Relaxed structures from a DFT study of interstitial C at the coincidence interface of tetragonal MoSi2(110) with N-terminated WC-type TaN(0001)

They can include metastable forms and reference structures, such as a clean host or a free molecule. Learned potentials proposed many of the starting structures, and made any amorphous part.

A slab (CMo26N36Si52Ta27), relaxed in r2SCAN with the first 30 atoms held:
142
Lattice="9.0347 0 0 4.4959 7.8367 0 0 0 36.56" pbc="T T F"
Ta 1.524 0.861 13.285
Ta 4.496 0.863 13.322
Ta 2.999 3.505 13.303
Ta 4.472 6.081 13.3
Ta 7.511 6.122 13.287
Ta 10.539 6.083 13.31
Ta 7.519 0.87 13.385
Ta 6.007 3.479 13.376
Ta 9.02 3.482 13.363
N 9.16 1.657 14.522
N 10.509 4.342 14.503
N 4.483 4.357 14.505
N 7.504 4.51 14.52
N 12.018 6.946 14.511
N 2.969 1.717 14.634
N 5.902 1.678 14.597
N 5.995 6.963 14.581
N 8.972 6.95 14.637
Si 9.589 1.343 16.235
Si 7.448 5.036 16.233
Si 5.285 6.551 16.226
Mo 7.471 7.817 16.174
Si 5.327 1.342 16.294
Si 2.987 2.552 16.283
Si 9.707 6.548 16.286
Mo 5.165 3.935 16.488
Mo 9.79 3.927 16.455
Mo 11.992 7.749 16.491
Si 11.974 5.192 16.64
Si 7.537 2.621 16.73
N 6.027 1.749 6.52
N 9.043 1.748 6.514
N 3.018 1.75 6.503
N 4.517 4.361 6.507
N 7.527 4.365 6.513
N 10.538 4.361 6.506
N 6.013 6.973 6.497
N 9.027 6.974 6.504
N 12.038 6.976 6.509
Ta 1.507 0.871 7.495
Ta 4.515 0.873 7.505
Ta 7.528 0.877 7.516
Ta 3.004 3.484 7.493
Ta 6.018 3.485 7.514
Ta 9.023 3.484 7.51
Ta 4.505 6.1 7.492
Ta 7.513 6.101 7.496
Ta 10.524 6.1 7.495
N 3.004 1.74 9.08
N 6.017 1.742 9.1
N 9.018 1.742 9.092
N 4.506 4.349 9.082
N 7.51 4.347 9.091
N 10.519 4.351 9.08
N 5.998 6.965 9.075
N 9.012 6.967 9.081
N 12.021 6.973 9.084
Ta 1.5 0.871 10.449
Ta 2.999 3.482 10.449
Ta 4.496 6.095 10.448
Ta 7.509 6.096 10.45
Ta 4.512 0.871 10.463
Ta 7.522 0.872 10.477
Ta 6.011 3.482 10.474
Ta 9.019 3.482 10.466
Ta 10.52 6.096 10.451
N 5.99 6.96 11.848
N 6.012 1.74 11.904
N 9.031 1.742 11.881
N 3.007 1.754 11.862
N 4.5 4.353 11.856
N 7.516 4.359 11.88
N 10.523 4.353 11.855
N 9.024 6.963 11.864
N 12.022 6.965 11.859
Si 6.377 7.182 18.543
Si 4.074 0.616 18.607
Mo 1.847 1.938 18.629
Mo 8.608 5.863 18.631
Si 8.631 0.599 18.666
Mo 6.339 1.928 18.708
Si 4.108 3.24 18.666
Si 10.847 4.539 18.712
Si 6.327 4.578 18.666
Mo 4.102 5.865 18.712
Si 10.861 7.176 18.667
Si 8.642 3.263 18.769
Si 5.233 1.287 20.941
Si 9.769 1.288 20.915
Si 2.956 2.579 20.907
Si 7.466 2.581 20.949
Mo 5.229 3.894 20.94
Mo 9.745 3.897 20.938
Si 7.49 5.221 20.922
Si 12.021 5.218 20.927
Si 5.216 6.509 20.925
Si 9.712 6.503 20.915
Mo 7.471 7.819 20.908
Mo 11.986 7.822 20.938
Si 4.091 0.623 23.178
Si 8.61 0.626 23.183
Mo 1.843 1.938 23.186
Mo 6.357 1.937 23.199
Si 4.113 3.253 23.192
Si 8.622 3.255 23.202
Si 6.343 4.547 23.213
Si 10.86 4.546 23.193
Mo 4.094 5.859 23.182
Mo 8.605 5.857 23.183
Si 6.36 7.166 23.188
Si 10.871 7.169 23.196
Si 9.76 1.297 25.441
Mo 9.737 3.915 25.449
Si 12.022 5.216 25.421
Mo 7.485 7.802 25.437
Si 5.232 1.29 25.462
Si 2.958 2.592 25.451
Si 7.468 2.579 25.457
Mo 5.226 3.906 25.468
Si 7.481 5.195 25.534
Si 5.213 6.514 25.455
Si 9.716 6.489 25.454
Mo 11.98 7.807 25.452
Mo 6.384 1.915 27.64
Mo 1.809 1.96 27.598
Si 10.999 4.505 27.617
Mo 4.094 5.846 27.643
Si 6.374 7.284 27.645
Si 4.057 0.655 27.719
Si 8.584 3.195 27.691
Si 10.731 7.245 27.654
Si 8.671 0.633 27.769
Si 4.114 3.139 27.782
Mo 8.637 5.834 27.777
Si 6.354 4.471 27.898
C 13.159 7.248 29.328
Si 9.872 3.839 29.619
Si 7.089 0.577 29.674
Mo 11.294 5.96 29.684
Mo 5.983 6.13 29.697
Si 4.406 4.276 29.817
Si 8.728 6.054 30.247

A slab (Mo26N36Si52Ta27), relaxed in r2SCAN with the first 30 atoms held:
141
Lattice="9.0347 0 0 4.4959 7.8367 0 0 0 36.56" pbc="T T F"
Ta 1.524 0.861 13.285
Ta 4.496 0.863 13.322
Ta 2.999 3.505 13.303
Ta 4.472 6.081 13.3
Ta 7.511 6.122 13.287
Ta 10.539 6.083 13.31
Ta 7.519 0.87 13.385
Ta 6.007 3.479 13.376
Ta 9.02 3.482 13.363
N 9.16 1.657 14.522
N 10.509 4.342 14.503
N 4.483 4.357 14.505
N 7.504 4.51 14.52
N 12.018 6.946 14.511
N 2.969 1.717 14.634
N 5.902 1.678 14.597
N 5.995 6.963 14.581
N 8.972 6.95 14.637
Si 9.589 1.343 16.235
Si 7.448 5.036 16.233
Si 5.285 6.551 16.226
Mo 7.471 7.817 16.174
Si 5.327 1.342 16.294
Si 2.987 2.552 16.283
Si 9.707 6.548 16.286
Mo 5.165 3.935 16.488
Mo 9.79 3.927 16.455
Mo 11.992 7.749 16.491
Si 11.974 5.192 16.64
Si 7.537 2.621 16.73
N 6.027 1.749 6.52
N 9.042 1.748 6.514
N 3.018 1.75 6.503
N 4.517 4.361 6.507
N 7.527 4.364 6.513
N 10.538 4.361 6.506
N 6.013 6.973 6.497
N 9.027 6.974 6.504
N 12.038 6.976 6.509
Ta 1.507 0.871 7.495
Ta 4.514 0.873 7.505
Ta 7.528 0.877 7.516
Ta 3.004 3.484 7.493
Ta 6.017 3.485 7.514
Ta 9.023 3.484 7.51
Ta 4.505 6.1 7.492
Ta 7.513 6.101 7.496
Ta 10.524 6.1 7.495
N 3.004 1.74 9.08
N 6.017 1.742 9.1
N 9.018 1.742 9.092
N 4.506 4.349 9.082
N 7.51 4.347 9.091
N 10.519 4.351 9.08
N 5.998 6.964 9.075
N 9.011 6.968 9.081
N 12.021 6.973 9.084
Ta 1.5 0.871 10.449
Ta 2.999 3.482 10.449
Ta 4.496 6.095 10.448
Ta 7.509 6.096 10.45
Ta 4.512 0.871 10.463
Ta 7.522 0.872 10.477
Ta 6.011 3.482 10.474
Ta 9.019 3.482 10.466
Ta 10.52 6.096 10.451
N 5.99 6.96 11.848
N 6.012 1.74 11.904
N 9.031 1.742 11.881
N 3.007 1.754 11.862
N 4.5 4.353 11.856
N 7.516 4.359 11.879
N 10.523 4.353 11.855
N 9.024 6.963 11.864
N 12.022 6.965 11.859
Si 6.376 7.183 18.544
Si 4.073 0.617 18.607
Mo 1.846 1.939 18.63
Mo 8.607 5.863 18.631
Si 8.631 0.599 18.666
Mo 6.338 1.929 18.706
Si 4.108 3.242 18.667
Si 10.847 4.54 18.711
Si 6.326 4.578 18.666
Mo 4.101 5.866 18.712
Si 10.861 7.177 18.667
Si 8.642 3.263 18.769
Si 5.23 1.288 20.94
Si 9.769 1.289 20.916
Si 2.955 2.581 20.907
Si 7.464 2.583 20.948
Mo 5.227 3.895 20.939
Mo 9.744 3.9 20.938
Si 7.487 5.222 20.922
Si 12.021 5.22 20.929
Si 5.215 6.509 20.927
Si 9.71 6.504 20.912
Mo 7.47 7.819 20.908
Mo 11.985 7.823 20.936
Si 4.087 0.626 23.18
Si 8.61 0.628 23.179
Mo 1.843 1.942 23.184
Mo 6.351 1.941 23.194
Si 4.11 3.255 23.199
Si 8.622 3.258 23.195
Si 6.34 4.548 23.22
Si 10.863 4.549 23.196
Mo 4.095 5.858 23.185
Mo 8.603 5.856 23.184
Si 6.358 7.168 23.19
Si 10.866 7.17 23.184
Si 9.76 1.304 25.428
Si 7.462 2.587 25.433
Mo 9.744 3.918 25.449
Si 12.021 5.226 25.441
Si 9.713 6.498 25.449
Mo 7.478 7.803 25.434
Mo 11.976 7.817 25.43
Si 5.223 1.291 25.467
Si 2.965 2.591 25.47
Mo 5.216 3.916 25.492
Si 7.477 5.199 25.534
Si 5.212 6.518 25.466
Si 8.621 0.642 27.644
Mo 6.374 1.89 27.631
Mo 1.802 1.959 27.602
Si 11.015 4.482 27.624
Si 10.765 7.202 27.639
Si 4.047 0.617 27.716
Si 8.581 3.188 27.659
Mo 8.642 5.816 27.743
Mo 4.106 5.908 27.656
Si 6.294 7.303 27.652
Si 4.117 3.106 27.895
Si 6.392 4.424 27.877
Si 6.987 0.473 29.63
Si 9.887 3.714 29.588
Mo 6.293 6.043 29.64
Mo 11.116 5.895 29.694
Si 4.368 4.51 29.793
Si 8.71 5.859 30.273
